Relaxed surfaces of Ca4Ga2TaPaO12 (P-1)

Miller indices refer to the conventional cell with roughly a = 5.5 Å, b = 5.6 Å, c = 7.9 Å, alpha = 90.0°, beta = 90.6°, gamma = 90.0°. A slab's termination, or an adsorbate's site, needn't be the most stable one. Unless it was free, the lattice is the bulk crystal's, which may come from another functional.

A (001) slab (8 Ca, 4 Ga, 24 O, 2 Pa and 2 Ta atoms), relaxed in r2SCAN with the first 14 atoms held:
40
Lattice="5.4755 0 0 0.0175 5.6261 0 0 0 29.7086" pbc="T T F"
O 3.774 1.888 13.188
O 4.389 4.584 13.208
Pa 2.623 0.129 13.622
Ga 5.37 2.942 13.622
O 0.874 1.301 14.037
O 1.49 3.997 14.057
O 3.116 0.328 15.728
Ca 2.539 2.699 15.723
O 4.832 3.141 15.652
Ca 5.428 5.488 15.691
O 0.977 1.369 17.199
O 1.445 4.146 17.21
Ga 2.585 0.172 17.573
Ta 5.331 2.985 17.573
O 3.06 0.268 7.782
O 4.96 3.101 7.799
Ca 2.772 2.495 7.987
Ca 5.23 5.428 7.987
O 0.995 1.235 9.329
O 1.59 3.985 9.345
Ga 2.615 0.027 9.609
Ta 5.445 2.892 9.688
O 3.813 1.78 10.016
O 4.341 4.56 10.039
Ca 2.738 3.198 11.542
O 2.168 5.562 11.502
Ca 5.308 0.412 11.58
O 0.437 2.75 11.626
O 3.752 1.83 17.949
O 4.213 4.599 17.966
O 2.095 0.047 19.494
Ca 5.233 0.433 19.526
O 0.398 2.835 19.455
Ca 2.684 3.279 19.503
O 3.793 1.822 21.069
O 4.169 4.527 21.103
Ga 5.383 3.025 21.271
Pa 2.516 0.217 21.626
O 0.865 1.435 21.795
O 1.362 4.151 21.788

A (112) slab (16 Ca, 8 Ga, 48 O, 4 Pa and 4 Ta atoms), relaxed in r2SCAN:
80
Lattice="7.8386 0 0 -0.0982 11.1418 0 0 0 26.3722" pbc="T T F"
O 5.758 3.318 8.029
O 1.571 10.831 7.976
O 1.793 5.302 8.121
O 5.799 8.911 8.239
Ca 3.552 9.784 8.272
O 4.029 6.83 8.488
O 3.933 0.999 8.863
Pa 6.055 1.536 8.867
Ca 3.857 4.451 8.853
Ga 1.979 1.17 9.031
O 0.325 2.104 8.953
Ca 7.766 4.489 8.952
Ca 0.076 9.515 8.993
Ga 2.162 6.765 9.094
O 7.613 7.036 9.324
Ta 5.697 7.336 9.308
O 2.163 8.562 9.644
O 6.449 11.072 10.145
O 5.568 5.445 10.199
O 2.595 3.085 10.286
O 5.811 2.579 10.74
O 1.822 0.447 10.776
O 2.364 5.891 10.788
O 5.314 8.23 10.881
O 0.171 4.23 11.303
O 0.02 9.209 11.643
Ca 3.894 1.623 11.711
Ca 0.017 1.683 11.683
Ga 6.032 4.266 11.748
Pa 2.12 9.722 11.689
Ta 2.111 4.163 11.805
Ca 0.342 6.799 11.826
Ga 6.024 9.915 11.798
O 4.151 10.432 11.869
Ca 4.137 6.606 12.082
O 4.065 4.216 12.325
O 6.306 5.914 12.838
O 2.41 8 12.843
O 6.629 0.251 13.011
O 1.822 2.602 12.966
O 6.46 3.057 13.406
O 1.653 5.409 13.361
O 5.774 8.801 13.529
O 1.878 10.888 13.534
O 4.217 1.443 14.047
Ca 4.047 10.196 14.29
O 4.033 6.369 14.503
Ca 0.004 10.002 14.547
Ga 2.251 1.393 14.624
Ta 6.171 1.496 14.567
Ga 2.16 6.886 14.574
Ca 0.427 3.977 14.689
Ca 4.388 4.037 14.661
Pa 6.064 7.08 14.683
O 0.326 7.592 14.729
O 0.272 1.43 15.07
O 2.87 8.571 15.492
O 2.471 3.08 15.632
O 6.46 5.213 15.597
O 5.82 10.91 15.585
O 5.687 2.574 16.086
O 2.714 0.215 16.174
O 1.735 5.73 16.228
O 6.021 8.239 16.728
O 0.571 9.765 17.048
Ta 2.487 9.465 17.064
Ga 6.303 4.49 17.341
Ga 6.022 10.036 17.279
Ca 0.517 1.17 17.42
O 0.118 3.556 17.42
Ca 0.269 7.287 17.379
Ca 4.425 1.208 17.519
Pa 2.227 4.124 17.505
O 4.349 4.661 17.509
O 4.154 9.971 17.884
Ca 4.632 7.018 18.101
O 2.385 7.891 18.133
O 6.489 0.358 18.252
O 2.524 2.342 18.343
O 6.613 5.971 18.396
